Relaxed structures from a DFT study of the reaction O-H* + (O)2Si(SiCl3)Cl* → (O)3Si(SiCl3)* + HCl (later ligand exchange; following O-H* + Si2Cl6 → O-Si(SiCl3)Cl2* + HCl and then O-H* + O-Si(SiCl3)Cl2* → (O)2Si(SiCl3)Cl* + HCl; the grafted Si is bonded to two O of the surface; SiCl3 = trichlorosilyl) on amorphous SiO2 with 4.1 OH per nm²

They can include metastable forms and reference structures, such as a clean host or a free molecule. Learned potentials proposed many of the starting structures, and made any amorphous part.

A slab (Cl3H9O60Si31), relaxed in r2SCAN+rVV10 with the first 34 atoms held:
103
Lattice="12.0481 0 0 -0.1842 12.0409 0 0 0 27.5" pbc="T T F"
H 6.495 8.504 6
H 1.397 2.37 6.221
H 5.891 4.253 6.189
H 11.44 11.547 6.236
O 0.269 11.59 6.618
O 0.771 2.226 6.933
O 8.161 3.645 7.092
H 10.634 4.226 7.212
Si 6.606 3.958 7.436
Si 6.571 8.685 7.449
Si 0.771 0.764 7.654
O 7.192 10.182 7.744
H 2.94 4.14 7.884
Si 9.444 3.98 8.027
O 5.941 2.668 8.148
O 7.549 7.546 8.092
O 5.076 8.57 8.086
O 2.237 0.405 8.21
O 6.488 5.182 8.481
O 9.145 0.083 8.704
O 11.695 0.874 8.784
O 9.067 5.368 8.81
O 3.884 10.753 8.875
O 9.703 2.679 8.951
Si 7.654 6.183 8.968
Si 7.948 10.878 9
Si 3.326 0.06 9.346
Si 10.2 1.178 9.301
Si 4.285 9.267 9.312
O 8.806 9.659 9.647
O 2.968 8.441 9.835
O 6.863 11.426 10.101
O 5.329 9.28 10.562
O 2.308 11.819 10.685
Si 3.037 4.282 9.319
O 3.02 5.876 9.479
O 4.47 1.169 9.667
Si 5.364 2.52 9.657
O 4.41 3.765 9.986
O 1.864 3.47 10.088
O 7.304 6.383 10.535
Si 2.823 7.021 10.57
O 6.555 2.674 10.752
O 10.41 1.109 10.885
O 1.362 6.737 11.227
Si 9.096 9.489 11.273
O 11.778 3.339 11.446
Si 1.342 3.246 11.604
O 4.062 7.082 11.624
O 9.105 3.25 11.676
O 8.946 7.953 11.695
Si 7.071 11.579 11.719
Si 10.508 2.427 11.813
O 10.52 10.002 11.797
O 8.056 0.92 11.862
Si 7.681 2.483 11.885
Si 4.953 8.419 11.933
Si 7.632 7.047 11.965
Si 1.947 0.197 12.133
O 8.014 10.345 12.13
O 1.856 1.828 12.223
O 0.311 11.599 12.294
O 1.838 4.499 12.535
O 6.373 7.937 12.487
Si 1.205 5.999 12.672
O 5.876 11.678 12.828
O 4.125 9.325 12.979
Si 11.439 10.508 13.021
O 7.93 6.032 13.176
O 10.799 1.885 13.292
O 11.759 5.819 13.282
O 2.631 11.516 13.285
O 7.214 2.801 13.404
O 1.96 7.078 13.629
O 0.105 9.185 13.636
Si 3.34 10.266 14.044
O 10.735 11.381 14.234
O 8.774 0.748 14.487
Si 10.392 0.859 14.457
Si 1.139 8.218 14.464
Si 5.859 11.633 14.496
Si 7.698 1.953 14.708
Si 8.19 6.579 14.712
Si 11.239 6.024 14.823
O 9.791 6.651 14.897
O 7.818 8.118 14.939
H 6.959 8.543 14.903
O 2.304 9.308 14.901
H 7.833 10.614 14.876
O 4.428 11.035 14.972
O 6.373 1.087 15.125
O 6.894 10.534 15.061
O 0.22 7.206 15.423
O 11.035 4.492 15.47
O 8.56 3.048 15.616
H 7.631 4.685 15.742
O 10.836 1.735 15.772
O 7.443 5.63 15.776
Si 10.18 3.218 16.101
Si 10.155 3.535 18.398
Cl 9.531 5.429 18.804
Cl -0.017 3.269 19.146
Cl 8.884 2.195 19.26

A slab (Cl3H9O60Si31), relaxed in r2SCAN+rVV10 with the first 34 atoms held:
103
Lattice="12.0481 0 0 -0.1842 12.0409 0 0 0 27.5" pbc="T T F"
H 6.495 8.504 6
H 1.397 2.37 6.221
H 5.891 4.253 6.189
H 11.44 11.547 6.236
O 0.269 11.59 6.618
O 0.771 2.226 6.933
O 8.161 3.645 7.092
H 10.634 4.226 7.212
Si 6.606 3.958 7.436
Si 6.571 8.685 7.449
Si 0.771 0.764 7.654
O 7.192 10.182 7.744
H 2.94 4.14 7.884
Si 9.444 3.98 8.027
O 5.941 2.668 8.148
O 7.549 7.546 8.092
O 5.076 8.57 8.086
O 2.237 0.405 8.21
O 6.488 5.182 8.481
O 9.145 0.083 8.704
O 11.695 0.874 8.784
O 9.067 5.368 8.81
O 3.884 10.753 8.875
O 9.703 2.679 8.951
Si 7.654 6.183 8.968
Si 7.948 10.878 9
Si 3.326 0.06 9.346
Si 10.2 1.178 9.301
Si 4.285 9.267 9.312
O 8.806 9.659 9.647
O 2.968 8.441 9.835
O 6.863 11.426 10.101
O 5.329 9.28 10.562
O 2.308 11.819 10.685
Si 3.037 4.283 9.319
O 3.017 5.876 9.48
O 4.47 1.17 9.667
Si 5.364 2.521 9.657
O 4.41 3.766 9.986
O 1.865 3.469 10.088
O 7.303 6.385 10.534
Si 2.823 7.021 10.57
O 6.554 2.675 10.753
O 10.409 1.109 10.885
O 1.361 6.739 11.228
Si 9.095 9.489 11.273
O 11.777 3.339 11.444
Si 1.341 3.246 11.603
O 4.062 7.082 11.624
O 9.104 3.25 11.676
O 8.944 7.953 11.699
Si 7.071 11.58 11.718
Si 10.508 2.428 11.812
O 10.519 10.001 11.798
O 8.054 0.921 11.862
Si 7.68 2.484 11.886
Si 4.952 8.419 11.933
Si 7.63 7.047 11.966
Si 1.947 0.198 12.132
O 8.013 10.346 12.131
O 1.856 1.829 12.224
O 0.311 11.6 12.291
O 1.836 4.499 12.534
O 6.372 7.937 12.488
Si 1.204 5.999 12.673
O 5.875 11.678 12.827
O 4.124 9.326 12.979
Si 11.439 10.509 13.02
O 7.926 6.028 13.174
O 10.799 1.886 13.291
O 11.757 5.819 13.282
O 2.63 11.516 13.286
O 7.216 2.801 13.406
O 1.959 7.078 13.631
O 0.106 9.186 13.634
Si 3.339 10.267 14.044
O 10.736 11.381 14.233
O 8.775 0.748 14.486
Si 10.392 0.859 14.456
Si 1.138 8.219 14.463
Si 5.859 11.631 14.495
Si 7.697 1.951 14.709
Si 8.186 6.57 14.712
Si 11.234 6.027 14.821
H 7.827 10.585 14.849
O 9.787 6.659 14.889
H 6.928 8.51 14.914
O 2.304 9.307 14.901
O 7.795 8.102 14.95
O 4.426 11.037 14.973
O 6.373 1.084 15.126
O 6.891 10.531 15.059
O 0.215 7.209 15.422
O 11.025 4.497 15.471
O 8.558 3.044 15.622
H 7.657 4.668 15.747
O 10.838 1.735 15.77
O 7.451 5.611 15.774
Si 10.179 3.217 16.102
Si 10.171 3.524 18.4
Cl 9.488 5.392 18.829
Cl 0.019 3.32 19.116
Cl 8.961 2.135 19.272
